Relaxed structures: Pm-3m NdCd(100) on Fm-3m TaN(100)

5 cells of NdCd(100) on 8 of TaN(100), with [02-1] along [001]; the film is strained by +2.7% and +2.7% in the plane and −5.9% along its normal. The learned potential PET-MAD placed the film on the substrate, for up to three pairs of terminations. DFT then relaxed up to 6 Å on each side of the interface, with the rest of the substrate held and the rest of the film rigid, and the same atoms of each slab alone.

The interface (20 Cd, 48 N, 20 Nd and 48 Ta atoms), relaxed in r2SCAN+rVV10:
136
Lattice="6.2063 6.2063 0 -6.2063 6.2063 0 0 0 40.96" pbc="T T F"
N -0.277 3.003 6.81
N 2.826 3.003 6.81
N -3.381 6.106 6.81
N -0.277 6.106 6.81
N 2.826 6.106 6.81
N 5.929 6.106 6.81
N -0.277 9.209 6.81
N 2.826 9.209 6.81
Ta 1.272 1.448 7.171
Ta -1.831 4.551 7.171
Ta 1.272 4.551 7.171
Ta 4.376 4.551 7.171
Ta -1.831 7.654 7.171
Ta 1.272 7.654 7.171
Ta 4.376 7.654 7.171
Ta 1.272 10.757 7.171
Ta -0.238 3.025 9.097
Ta 2.865 3.025 9.097
Ta -3.341 6.128 9.097
Ta -0.238 6.128 9.097
Ta 2.865 6.128 9.097
Ta 5.969 6.128 9.097
Ta -0.238 9.231 9.097
Ta 2.865 9.231 9.097
N 1.314 1.476 9.348
N -1.789 4.58 9.348
N 1.314 4.58 9.348
N 4.418 4.579 9.348
N -1.789 7.683 9.348
N 1.314 7.683 9.348
N 4.418 7.683 9.348
N 1.314 10.786 9.348
N -0.301 3.011 11.352
N 2.802 3.011 11.352
N -3.404 6.114 11.352
N -0.301 6.114 11.352
N 2.802 6.114 11.352
N 5.905 6.114 11.352
N -0.301 9.217 11.352
N 2.802 9.217 11.352
Ta 1.259 1.462 11.563
Ta -1.844 4.565 11.563
Ta 1.259 4.565 11.563
Ta 4.362 4.565 11.563
Ta -1.844 7.668 11.563
Ta 1.259 7.668 11.563
Ta 4.362 7.668 11.563
Ta 1.259 10.771 11.563
Ta -0.034 2.98 13.538
Ta 3.065 3.112 13.539
Ta -3.111 6.06 13.533
Ta 3.093 6.054 13.532
Ta -0.056 6.233 13.523
Ta 6.165 6.236 13.528
Ta -0.011 9.176 13.532
Ta 3.085 9.284 13.545
N -1.54 4.575 13.833
N 1.437 4.611 13.763
N -4.633 7.689 13.797
N -1.661 7.713 13.808
N 1.572 7.675 13.814
N -1.513 10.783 13.8
N 1.459 10.806 13.765
N 4.557 7.694 13.856
N -0.158 6.214 15.731
N -0.077 3.011 15.824
N 2.958 3.096 15.789
N -3.177 6.07 15.832
N 3.043 6.074 15.783
N 6.107 6.181 15.754
N -0.03 9.173 15.808
N 2.984 9.278 15.881
Ta -1.567 4.584 16.043
Ta 1.362 4.653 15.975
Ta -4.743 7.641 15.988
Ta 1.48 7.589 16.009
Ta -1.663 7.704 16.04
Ta -1.58 10.805 15.985
Ta 1.374 10.818 15.99
Ta 4.534 7.683 16.095
Ta -3.068 9.1 17.92
Ta -0.099 2.873 18.039
Ta -0.036 6.068 17.994
Ta 3.028 6.228 18.022
Ta 5.976 6.156 17.985
Ta -3.088 6.315 18.025
Ta -0.251 9.328 17.983
N 1.523 4.501 18.082
Ta 3.096 9.161 18.075
N 1.489 10.845 18.098
N 1.401 7.766 18.187
N -1.615 4.569 18.265
N 4.443 4.601 18.32
N -4.739 7.631 18.274
N -1.507 7.688 18.44
N 4.568 7.654 18.58
Nd 2.056 4.259 20.455
Nd -4.838 5.157 20.519
Nd 0.664 7.772 20.581
Nd -1.438 4.707 20.731
Nd 4.386 7.182 20.935
Cd -2.57 7.495 22.101
Cd -1.181 10.493 22.439
Cd 0.526 2.2 22.5
Cd 2.679 9.313 22.781
Cd 1.626 5.919 22.998
Nd -4.69 5.79 24.284
Nd -1.004 4.585 24.376
Nd 0.112 8.301 24.422
Nd 2.746 3.267 24.486
Nd 4.158 6.963 24.451
Cd 0.266 2.058 26.265
Cd 1.507 5.782 26.265
Cd -2.217 7.024 26.265
Cd 2.748 9.506 26.265
Cd -0.976 10.747 26.265
Nd 2.748 3.3 28.064
Nd -0.976 4.541 28.064
Nd -4.7 5.782 28.064
Nd 3.989 7.024 28.064
Nd 0.265 8.265 28.064
Cd 0.267 2.059 29.997
Cd 1.508 5.782 29.997
Cd -2.215 7.024 29.997
Cd 2.75 9.506 29.997
Cd -0.974 10.747 29.997
Nd 2.747 3.291 31.953
Nd -0.977 4.533 31.953
Nd -4.7 5.774 31.953
Nd 3.989 7.015 31.953
Nd 0.265 8.257 31.953
Cd 0.268 2.049 33.767
Cd 1.509 5.772 33.767
Cd -2.215 7.014 33.767
Cd 2.75 9.496 33.767
Cd -0.974 10.737 33.767

The strained slab of Pm-3m NdCd(100) alone (20 Cd and 20 Nd atoms), relaxed in r2SCAN+rVV10:
40
Lattice="6.2063 6.2063 0 -6.2063 6.2063 0 0 0 26.88" pbc="T T F"
Nd 2.626 3.296 7.164
Nd -1.098 4.537 7.164
Nd -4.821 5.778 7.164
Nd 3.868 7.02 7.164
Nd 0.144 8.261 7.164
Cd 0.144 2.055 8.766
Cd 1.385 5.779 8.766
Cd -2.339 7.02 8.766
Cd 2.626 9.502 8.766
Cd -1.097 10.743 8.766
Nd 2.626 3.296 10.665
Nd -1.097 4.537 10.665
Nd -4.821 5.779 10.665
Nd 3.868 7.02 10.665
Nd 0.144 8.261 10.665
Cd 0.144 2.056 12.513
Cd 1.385 5.78 12.513
Cd -2.339 7.021 12.513
Cd 2.626 9.504 12.513
Cd -1.097 10.745 12.513
Nd 2.626 3.297 14.312
Nd -1.097 4.538 14.312
Nd -4.821 5.78 14.312
Nd 3.868 7.021 14.312
Nd 0.144 8.262 14.312
Cd 0.145 2.056 16.245
Cd 1.387 5.78 16.245
Cd -2.337 7.021 16.245
Cd 2.628 9.504 16.245
Cd -1.096 10.745 16.245
Nd 2.626 3.289 18.201
Nd -1.098 4.53 18.201
Nd -4.822 5.771 18.201
Nd 3.867 7.013 18.201
Nd 0.143 8.254 18.201
Cd 0.146 2.046 20.015
Cd 1.387 5.77 20.015
Cd -2.337 7.011 20.015
Cd 2.628 9.494 20.015
Cd -1.095 10.735 20.015

The interface (20 Cd, 48 N, 20 Nd and 48 Ta atoms), relaxed in r2SCAN+rVV10:
136
Lattice="6.2063 6.2063 0 -6.2063 6.2063 0 0 0 40.32" pbc="T T F"
N -0.277 3.003 6.942
N 2.826 3.003 6.942
N -3.381 6.106 6.942
N -0.277 6.106 6.942
N 2.826 6.106 6.942
N 5.929 6.106 6.942
N -0.277 9.209 6.942
N 2.826 9.209 6.942
Ta 1.272 1.448 7.303
Ta -1.831 4.551 7.303
Ta 1.272 4.551 7.303
Ta 4.376 4.551 7.303
Ta -1.831 7.654 7.303
Ta 1.272 7.654 7.303
Ta 4.376 7.654 7.303
Ta 1.272 10.757 7.303
Ta -0.238 3.025 9.229
Ta 2.865 3.025 9.229
Ta -3.341 6.128 9.229
Ta -0.238 6.128 9.229
Ta 2.865 6.128 9.229
Ta 5.969 6.128 9.229
Ta -0.238 9.231 9.229
Ta 2.865 9.231 9.229
N 1.314 1.476 9.48
N -1.789 4.58 9.48
N 1.314 4.58 9.48
N 4.418 4.579 9.48
N -1.789 7.683 9.48
N 1.314 7.683 9.48
N 4.418 7.683 9.48
N 1.314 10.786 9.48
N -0.301 3.011 11.483
N 2.802 3.011 11.483
N -3.404 6.114 11.483
N -0.301 6.114 11.483
N 2.802 6.114 11.483
N 5.905 6.114 11.483
N -0.301 9.217 11.483
N 2.802 9.217 11.483
Ta 1.259 1.462 11.695
Ta -1.844 4.565 11.695
Ta 1.259 4.565 11.695
Ta 4.362 4.565 11.695
Ta -1.844 7.668 11.695
Ta 1.259 7.668 11.695
Ta 4.362 7.668 11.695
Ta 1.259 10.771 11.695
Ta -0.049 0.056 13.678
Ta -0.185 3.106 13.687
Ta -3.157 3.209 13.682
Ta 3.062 3.195 13.665
Ta -3.285 6.194 13.69
Ta 2.922 6.151 13.683
Ta -0.034 6.276 13.671
Ta -0.17 9.335 13.697
N 4.475 7.715 13.847
N 1.462 1.648 13.897
N 1.385 4.605 13.945
N -1.618 4.758 13.919
N -1.702 7.733 13.863
N 1.495 7.854 13.864
N 4.577 4.74 14.002
N 1.396 10.837 13.956
N -3.376 6.069 15.886
N 2.932 6.174 15.928
N -0.141 6.257 15.922
N -0.184 3.072 16.002
N 3.002 3.144 15.984
N 6.109 6.256 15.957
Ta 4.462 7.69 16.033
Ta 1.427 7.754 16.023
N -0.241 9.222 15.956
N 3.005 9.331 15.966
Ta 1.51 1.533 16.07
Ta -1.717 4.761 16.106
Ta -1.839 7.658 16.053
Ta 1.378 4.631 16.162
Ta 4.533 4.714 16.224
Ta 1.309 10.777 16.192
N 4.516 7.772 18.045
Ta -0.032 6.095 18.146
Ta -3.206 6.269 18.101
N -1.663 7.797 18.105
N 1.353 1.569 18.192
Ta 0.023 3.254 18.236
Ta 2.853 3.268 18.238
Ta 2.849 6.068 18.157
Ta 6.053 6.085 18.227
N 1.419 7.736 18.176
Ta -0.044 9.37 18.206
Ta 2.822 9.404 18.171
N -1.687 4.627 18.298
N 1.444 10.961 18.468
N 4.508 4.602 18.554
N 1.367 4.742 19.034
Cd 3.841 7.321 20.479
Cd -0.57 7.622 20.672
Cd -1.709 3.93 20.771
Cd -4.679 5.507 20.805
Cd -3.578 8.274 20.837
Nd -1.502 10.652 21.243
Nd 1.299 4.992 21.433
Nd 1.912 8.84 22.216
Nd -0.051 1.585 22.411
Nd -2.412 6.245 22.752
Cd 2.492 2.887 23.927
Cd 3.583 6.302 23.984
Cd 0.855 11.278 24.034
Cd -1.404 3.766 24.226
Cd -0.149 7.777 24.232
Nd -0.167 1.436 25.924
Nd 1.075 5.16 25.924
Nd -2.649 6.401 25.924
Nd 2.316 8.883 25.924
Nd -1.408 10.124 25.924
Cd 2.316 2.677 27.724
Cd -1.408 3.918 27.724
Cd -5.132 5.159 27.724
Cd 3.557 6.401 27.724
Cd -0.167 7.642 27.724
Nd -0.172 1.432 29.637
Nd 1.07 5.156 29.637
Nd -2.654 6.397 29.637
Nd 2.311 8.88 29.637
Nd -1.413 10.121 29.637
Cd 2.315 2.673 31.643
Cd -1.409 3.915 31.643
Cd -5.133 5.156 31.643
Cd 3.556 6.397 31.643
Cd -0.168 7.638 31.643
Nd -0.168 1.427 33.363
Nd 1.073 5.151 33.363
Nd -2.65 6.393 33.363
Nd 2.315 8.875 33.363
Nd -1.409 10.116 33.363

The strained slab of Pm-3m NdCd(100) alone (20 Cd and 20 Nd atoms), relaxed in r2SCAN+rVV10:
40
Lattice="6.2063 6.2063 0 -6.2063 6.2063 0 0 0 26.88" pbc="T T F"
Cd 2.053 2.837 7.093
Cd -1.683 4.078 7.091
Cd 3.29 6.556 7.093
Cd -0.441 7.807 7.094
Cd 0.803 11.52 7.095
Nd -0.436 1.596 8.839
Nd 0.802 5.319 8.838
Nd -2.921 6.559 8.841
Nd 2.046 9.039 8.841
Nd -1.678 10.285 8.844
Cd 2.044 2.838 10.754
Cd -1.677 4.079 10.754
Cd 3.287 6.561 10.754
Cd -0.437 7.801 10.755
Cd 0.805 11.526 10.754
Nd -0.437 1.596 12.568
Nd 0.804 5.32 12.568
Nd -2.92 6.561 12.568
Nd 2.045 9.044 12.568
Nd -1.679 10.285 12.568
Cd 2.045 2.837 14.367
Cd -1.679 4.079 14.367
Cd 3.286 6.561 14.367
Cd -0.437 7.802 14.367
Cd 0.804 11.526 14.367
Nd -0.442 1.593 16.281
Nd 0.799 5.317 16.281
Nd -2.925 6.558 16.281
Nd 2.04 9.04 16.281
Nd -1.683 10.282 16.281
Cd 2.044 2.834 18.287
Cd -1.679 4.075 18.287
Cd 3.286 6.558 18.287
Cd -0.438 7.799 18.287
Cd 0.803 11.523 18.287
Nd -0.439 1.588 20.006
Nd 0.803 5.312 20.006
Nd -2.921 6.553 20.006
Nd 2.044 9.036 20.006
Nd -1.68 10.277 20.006
